Relaxed structures from a DFT study of a free-standing (112) film of 8 cation layers cut from tetragonal (P42/nmc) Hf0.5Zr0.5O2; indexed on a 3.6 × 3.6 × 5.2 Å cell, Hf and Zr in alternate planes, with 2 H2O taken up on each face per 37 Å² cell

They can include metastable forms, forms that only their symmetry keeps from distorting, and reference structures, such as a clean host or a free molecule. Many lattices were held, and may come from another functional. Learned potentials proposed many of the starting structures, and made any amorphous part.

A film (8 H, 8 Hf, 36 O and 8 Zr atoms), relaxed in r2SCAN+rVV10:
60
Lattice="5.0625 0 0 0 7.2434 0 0 0 31.4" pbc="T T F"
H 2.826 3.913 6.98
H 1.319 6.429 7.22
O 1.037 0.073 7.497
O 2.499 4.517 7.651
H 0.046 7.216 7.735
H 3.415 6.048 7.851
O 3.675 6.906 8.246
O 0.939 2.233 9.212
Zr 2.189 0.515 9.39
O 3.389 2.25 9.483
Hf 2.117 3.865 9.539
O 1.301 5.814 9.728
Hf 4.768 2.163 10.929
O 3.602 0.162 11.01
O 3.534 4.332 11.049
O 1.082 0.659 11.334
O 0.96 3.774 11.324
Zr 5.05 5.874 11.307
O 3.881 2.134 12.765
O 1.384 5.817 12.799
Hf 2.501 0.464 13.001
Zr 2.497 4.049 12.986
O 3.874 6.017 13.162
O 1.5 2.311 13.409
O 3.77 3.932 14.626
O 1.218 0.247 14.676
Zr 5.03 2.26 14.782
O 3.726 0.63 14.907
O 1.232 4.294 14.918
Hf 5.021 5.908 14.864
O 1.194 2.147 16.494
Hf 2.49 4.112 16.539
O 3.763 5.726 16.483
Zr 2.499 0.516 16.621
O 3.748 2.528 16.729
O 1.24 6.087 16.778
O 4.034 0.465 17.992
O 1.345 4.003 18.242
Hf 5.034 2.313 18.401
Zr 5.03 5.97 18.418
O 1.354 0.645 18.637
O 3.917 4.203 18.604
O 3.618 2.118 20.069
Zr 2.521 4.148 20.095
O 3.493 6.247 20.078
O 1.075 2.615 20.395
O 1.004 5.689 20.352
Hf 2.239 0.617 20.473
O 3.836 4.207 21.673
O 0.861 0.527 21.92
Hf 4.651 6.156 21.863
Zr 4.724 2.261 22.015
O 3.473 0.544 22.192
O 1.148 3.115 23.159
H 0.887 3.974 23.552
H 2.581 2.807 23.669
O 5.035 5.503 23.75
O 3.572 2.708 23.906
H 3.854 3.595 24.181
H 0.302 6.107 24.42

A film (8 H, 8 Hf, 36 O and 8 Zr atoms), relaxed in r2SCAN+rVV10:
60
Lattice="5.0625 0 0 0 7.2434 0 0 0 31.8" pbc="T T F"
H 2.85 1.031 7.016
H 2.117 4.792 7.148
O 3.009 0.32 7.644
O 1.964 4.037 7.721
H 4.485 5.55 8.541
H 4.617 2.452 8.846
O 3.953 5.485 9.34
Zr 2.508 0.367 9.562
O 1.417 2.051 9.63
O 3.952 2.457 9.55
Hf 2.391 3.985 9.648
O 1.437 5.913 9.822
O 3.843 0.287 11.093
O 1.06 3.896 11.27
Zr 0.013 5.801 11.349
Hf 0.06 2.113 11.381
O 3.602 4.234 11.485
O 1.235 0.478 11.639
O 3.8 2.042 12.99
O 1.258 5.679 13.083
Hf 2.527 0.417 13.234
Zr 2.497 4.055 13.182
O 1.266 2.385 13.333
O 3.822 6.069 13.317
O 1.25 0.284 14.841
O 3.769 3.925 14.808
Zr 5.037 2.281 14.979
Hf 5.054 5.889 14.977
O 3.77 0.641 15.153
O 1.219 4.24 15.205
O 1.238 2.127 16.638
O 3.75 5.773 16.587
Zr 2.507 0.488 16.813
Hf 2.523 4.125 16.815
O 3.78 2.485 16.951
O 1.239 6.087 16.985
O 3.8 0.384 18.458
O 1.292 3.944 18.476
Hf 5.06 2.351 18.554
Zr 5.032 5.956 18.613
O 3.792 4.334 18.709
O 1.273 0.729 18.803
O 3.775 2.289 20.155
O 1.08 5.781 20.307
Hf 2.596 0.656 20.411
Zr 2.55 4.212 20.446
O 3.601 6.118 20.523
O 1.323 2.484 20.705
O 3.978 4.1 21.968
Hf 4.928 6.029 22.146
O 1.427 0.315 22.244
O 3.953 0.719 22.166
Zr 5.046 2.401 22.232
O 1.431 4.536 22.453
H 2.094 0.319 22.946
H 1.96 4.469 23.255
O 0.486 2.458 24.149
O 4.494 5.973 24.071
H 4.648 5.215 24.642
H 0.33 1.753 24.784

A film (8 H, 8 Hf, 36 O and 8 Zr atoms), relaxed in r2SCAN+rVV10:
60
Lattice="5.0625 0 0 0 7.2434 0 0 0 32" pbc="T T F"
H 2.853 0.133 7.024
H 2.564 2.601 7.519
O 2.993 0.691 7.791
O 2.28 3.462 7.866
H 0.434 1.689 8.638
H 4.539 5.71 8.597
O 3.92 5.663 9.334
O 0.645 1.202 9.443
Zr 2.591 0.298 9.723
Hf 2.496 4.039 9.723
O 1.437 5.839 9.734
O 3.293 2.22 10.245
O 0.749 3.659 10.72
Zr 0.091 5.682 11.291
Hf 5.056 1.917 11.397
O 3.83 0.065 11.501
O 1.302 0.309 11.647
O 3.367 4.558 11.619
O 3.84 2.209 13.052
O 0.815 5.131 13.098
O 1.306 2.391 13.195
Hf 2.569 0.539 13.299
Zr 2.618 4.045 13.438
O 3.342 6.012 13.934
O 0.788 0.227 14.418
Zr 0.074 2.179 14.925
Hf 0.07 5.685 15.044
O 3.278 1.138 15.242
O 3.871 3.87 15.164
O 1.341 4.005 15.308
O 3.872 6.009 16.691
O 0.747 1.632 16.757
O 1.34 6.143 16.836
Hf 2.602 4.328 16.955
Zr 2.607 0.59 17.076
O 3.319 2.543 17.584
O 0.813 4.001 18.067
Zr 0.087 5.968 18.562
Hf 0.04 2.231 18.701
O 3.84 0.379 18.806
O 1.311 0.561 18.947
O 3.347 4.883 18.901
O 3.835 2.462 20.352
O 0.837 5.457 20.381
O 1.301 2.707 20.5
Hf 2.527 0.856 20.603
Zr 2.624 4.333 20.709
O 3.281 6.356 21.281
O 0.762 0.552 21.755
Zr 0.062 2.475 22.277
O 3.969 4.177 22.267
Hf 5.029 5.977 22.276
O 3.179 1.569 22.558
O 1.39 4.352 22.664
H 2.967 1.082 23.362
H 2.008 4.304 23.402
O 4.815 6.552 24.135
O 0.47 2.081 24.207
H 0.039 0.168 24.481
H 0.333 2.638 24.976

A film (8 H, 8 Hf, 36 O and 8 Zr atoms), relaxed in r2SCAN+rVV10:
60
Lattice="5.0625 0 0 0 7.2434 0 0 0 32" pbc="T T F"
H 2.357 4.023 7.025
H 2.929 1.583 7.547
O 2.445 3.498 7.821
O 3.105 0.68 7.864
H 0.296 1.472 8.606
H 4.512 5.717 8.578
O 3.929 5.645 9.342
O 0.675 1.188 9.445
Zr 2.606 0.252 9.724
O 1.444 5.794 9.727
Hf 2.517 4 9.754
O 3.3 2.202 10.272
O 0.756 3.635 10.722
Zr 0.11 5.667 11.285
Hf 0.011 1.886 11.398
O 3.853 0.049 11.515
O 3.358 4.567 11.611
O 1.323 0.282 11.651
O 3.86 2.206 13.053
O 0.815 5.104 13.098
O 1.326 2.372 13.195
Hf 2.589 0.528 13.299
Zr 2.63 4.032 13.444
O 3.345 5.995 13.942
O 0.798 0.212 14.413
Zr 0.09 2.166 14.924
Hf 0.083 5.671 15.042
O 3.292 1.126 15.242
O 3.884 3.856 15.17
O 1.356 3.988 15.306
O 3.886 5.996 16.694
O 0.761 1.616 16.758
O 1.352 6.13 16.831
Hf 2.614 4.315 16.958
Zr 2.621 0.576 17.076
O 3.329 2.53 17.588
O 0.815 3.99 18.06
Zr 0.097 5.953 18.557
Hf 0.057 2.214 18.701
O 3.857 0.37 18.806
O 1.328 0.537 18.947
O 3.346 4.88 18.902
O 3.852 2.458 20.348
O 0.827 5.42 20.39
O 1.32 2.694 20.486
Hf 2.54 0.855 20.603
Zr 2.64 4.319 20.715
O 3.286 6.351 21.28
O 0.767 0.54 21.729
Hf 5.047 5.986 22.247
Zr 0.072 2.489 22.276
O 3.973 4.192 22.273
O 3.206 1.552 22.556
O 1.396 4.34 22.657
H 2.821 1.273 23.395
H 1.978 4.268 23.422
O 0.576 2.063 24.136
O 4.981 6.487 24.18
H 0.4 1.16 24.453
H 4.893 5.961 24.975
